Relaxed structures: P4/nmm PbClF(001) on I4/m Ba2CaWO6(001)

2 cells of PbClF(001) on 1 of Ba2CaWO6(001), with [1-10] along [100]; the film is strained by +2.5% and +2.5% in the plane and −3.1% along its normal. The learned potential PET-MAD placed the film on the substrate, for up to three pairs of terminations. DFT then relaxed up to 6 Å on each side of the interface, with the rest of the substrate held and the rest of the film rigid, and the same atoms of each slab alone.

The interface (10 Ba, 5 Ca, 12 Cl, 12 F, 30 O, 12 Pb and 5 W atoms), relaxed in r2SCAN+rVV10:
86
Lattice="5.9248 0 0 0 5.9248 0 0 0 53.76" pbc="T T F"
Ca 2.965 2.96 6.542
O 1.341 1.306 6.713
O 4.62 1.337 6.722
O 1.31 4.583 6.728
O 4.59 4.616 6.729
W 0.003 0 6.931
O 0.006 0.006 8.736
Ba 2.967 0 8.707
Ba 0.004 2.962 8.705
O 2.962 2.955 8.894
W 2.962 2.96 10.83
O 4.37 4.267 10.85
O 4.269 1.552 10.859
O 1.556 1.654 10.857
O 1.655 4.366 10.853
Ca 0 5.922 10.937
O 2.962 2.962 12.779
Ba 2.962 0 12.953
Ba 0 2.962 12.953
O 0 0 13.127
W 0 0 15.048
O 1.396 1.32 15.048
O 4.605 1.396 15.048
Ca 2.962 2.962 15.048
O 1.32 4.529 15.048
O 4.529 4.605 15.048
O 0 0 16.97
Ba 2.962 0 17.144
Ba 0 2.962 17.144
O 2.962 2.962 17.318
Ca 0 0 19.239
O 1.566 1.643 19.239
O 4.282 1.566 19.239
W 2.962 2.962 19.239
O 4.359 4.282 19.239
O 1.643 4.359 19.239
O 2.963 2.963 21.165
Ba 2.962 0.002 21.304
Ba 0.001 2.964 21.304
O 5.922 5.923 21.495
W 5.922 0.001 23.428
O 1.37 1.359 23.398
O 4.564 1.372 23.404
O 1.353 4.551 23.403
O 4.549 4.57 23.407
Ca 2.959 2.963 23.503
O 0.007 0.005 25.309
Ba 2.955 0.002 25.328
Ba 5.912 2.962 25.328
O 2.985 2.963 25.936
Cl 2.995 0.005 28.247
Cl 0.025 2.979 28.247
Pb 2.983 2.966 28.333
Pb 0.03 0.015 29.515
F 1.469 1.454 30.643
F 4.519 1.454 30.648
F 1.467 4.501 30.644
F 4.521 4.5 30.647
Pb 2.993 0.015 32.075
Pb 0.032 2.978 32.078
Cl 0.032 0.016 33.075
Cl 2.994 2.978 33.075
Cl 2.995 0.016 35.181
Cl 0.033 2.979 35.181
Pb 0.031 0.017 36.184
Pb 2.994 2.979 36.184
F 1.514 1.497 37.614
F 4.475 1.496 37.615
F 1.513 4.458 37.615
F 4.476 4.46 37.614
Pb 2.996 0.021 39.045
Pb 0.033 2.983 39.045
Cl 0.032 0.016 40.049
Cl 2.994 2.978 40.049
Cl 2.995 0.016 42.155
Cl 0.033 2.979 42.155
Pb 0.029 0.022 43.181
Pb 2.992 2.985 43.181
F 1.52 1.493 44.607
F 4.478 1.498 44.612
F 1.516 4.461 44.612
F 4.482 4.456 44.607
Pb 2.98 0.036 46.049
Pb 0.017 2.999 46.049
Cl 0.033 0.012 47.082
Cl 2.996 2.974 47.082

The strained slab of P4/nmm PbClF(001) alone (12 Cl, 12 F and 12 Pb atoms), relaxed in r2SCAN+rVV10:
36
Lattice="5.9248 0 0 0 5.9248 0 0 0 32" pbc="T T F"
Cl 0.034 2.913 6.569
Cl 3.007 5.879 6.567
Pb 0.019 0.145 7.603
Pb 2.98 3.107 7.598
F 1.5 1.501 9.035
F 4.49 1.499 9.035
F 1.526 4.46 9.035
F 4.46 4.464 9.031
Pb 2.99 0.053 10.461
Pb 0.028 3.015 10.461
Cl 0.031 0.018 11.475
Cl 2.994 2.98 11.475
Cl 2.995 0.018 13.581
Cl 0.032 2.981 13.581
Pb 0.031 0.019 14.583
Pb 2.993 2.981 14.583
F 1.513 1.499 16.013
F 4.474 1.498 16.015
F 1.512 4.46 16.015
F 4.475 4.462 16.013
Pb 2.995 0.022 17.445
Pb 0.033 2.985 17.445
Cl 0.031 0.018 18.448
Cl 2.994 2.98 18.448
Cl 2.995 0.018 20.554
Cl 0.032 2.981 20.554
Pb 0.029 0.025 21.581
Pb 2.991 2.987 21.581
F 1.519 1.495 23.006
F 4.477 1.5 23.011
F 1.515 4.463 23.011
F 4.482 4.458 23.006
Pb 2.979 0.038 24.448
Pb 0.017 3.001 24.448
Cl 0.033 0.014 25.481
Cl 2.995 2.976 25.481

The interface (10 Ba, 5 Ca, 12 Cl, 12 F, 30 O, 12 Pb and 5 W atoms), relaxed in r2SCAN+rVV10:
86
Lattice="5.9248 0 0 0 5.9248 0 0 0 53.76" pbc="T T F"
O 0.256 5.586 6.599
Ba 5.882 3.109 6.889
Ba 2.755 5.875 6.9
O 2.94 3.073 6.951
Ca 5.881 0.01 8.826
O 4.086 1.411 8.803
O 1.399 1.8 8.818
W 2.94 2.955 8.865
O 4.487 4.112 8.931
O 1.785 4.493 8.985
O 2.956 2.867 10.795
Ba 2.966 0.006 11.02
Ba 0.012 2.97 11.012
O 5.916 0.013 11.157
W 0 0 13.076
O 1.396 1.32 13.076
O 4.605 1.396 13.076
Ca 2.962 2.962 13.076
O 1.32 4.529 13.076
O 4.529 4.605 13.076
O 0 0 14.997
Ba 2.962 0 15.171
Ba 0 2.962 15.171
O 2.962 2.962 15.345
Ca 0 0 17.267
O 1.566 1.643 17.267
O 4.282 1.566 17.267
W 2.962 2.962 17.267
O 4.359 4.282 17.267
O 1.643 4.359 17.267
O 2.962 2.962 19.188
Ba 2.962 0 19.362
Ba 0 2.962 19.362
O 0 0 19.536
Ca 2.966 2.96 21.398
O 1.232 4.44 21.448
O 1.483 1.225 21.463
O 4.7 1.475 21.479
O 4.448 4.694 21.464
W 0.006 5.919 21.473
O 0.019 5.906 23.406
Ba 2.97 0 23.611
Ba 0.004 2.958 23.61
O 2.945 2.982 23.625
W 2.966 2.962 25.441
O 4.276 1.605 25.577
O 1.618 1.652 25.607
O 1.668 4.312 25.641
O 4.326 4.26 25.605
Ca 0.008 5.92 25.71
Cl 2.994 2.932 28.265
Cl 0.016 5.906 28.436
Pb 0.025 2.941 29.174
Pb 2.982 5.899 29.174
F 1.516 1.468 30.624
F 4.46 1.465 30.625
F 1.518 4.404 30.62
F 4.456 4.408 30.623
Pb 0.027 5.897 32.042
Pb 2.99 2.934 32.055
Cl 0.027 2.934 33.049
Cl 2.99 5.897 33.049
Cl 2.99 2.935 35.155
Cl 0.028 5.898 35.155
Pb 0.027 2.936 36.157
Pb 2.989 5.898 36.157
F 1.508 1.453 37.589
F 4.471 1.454 37.587
F 1.509 4.416 37.587
F 4.47 4.415 37.589
Pb 2.991 2.939 39.019
Pb 0.029 5.902 39.019
Cl 0.027 2.934 40.023
Cl 2.99 5.897 40.023
Cl 2.99 2.935 42.128
Cl 0.028 5.898 42.128
Pb 0.025 2.941 43.155
Pb 2.987 5.904 43.155
F 4.478 1.45 44.58
F 1.511 1.455 44.586
F 1.515 4.412 44.58
F 4.473 4.417 44.586
Pb 2.975 2.955 46.022
Pb 0.013 5.918 46.022
Cl 0.029 2.931 47.055
Cl 2.991 5.893 47.055
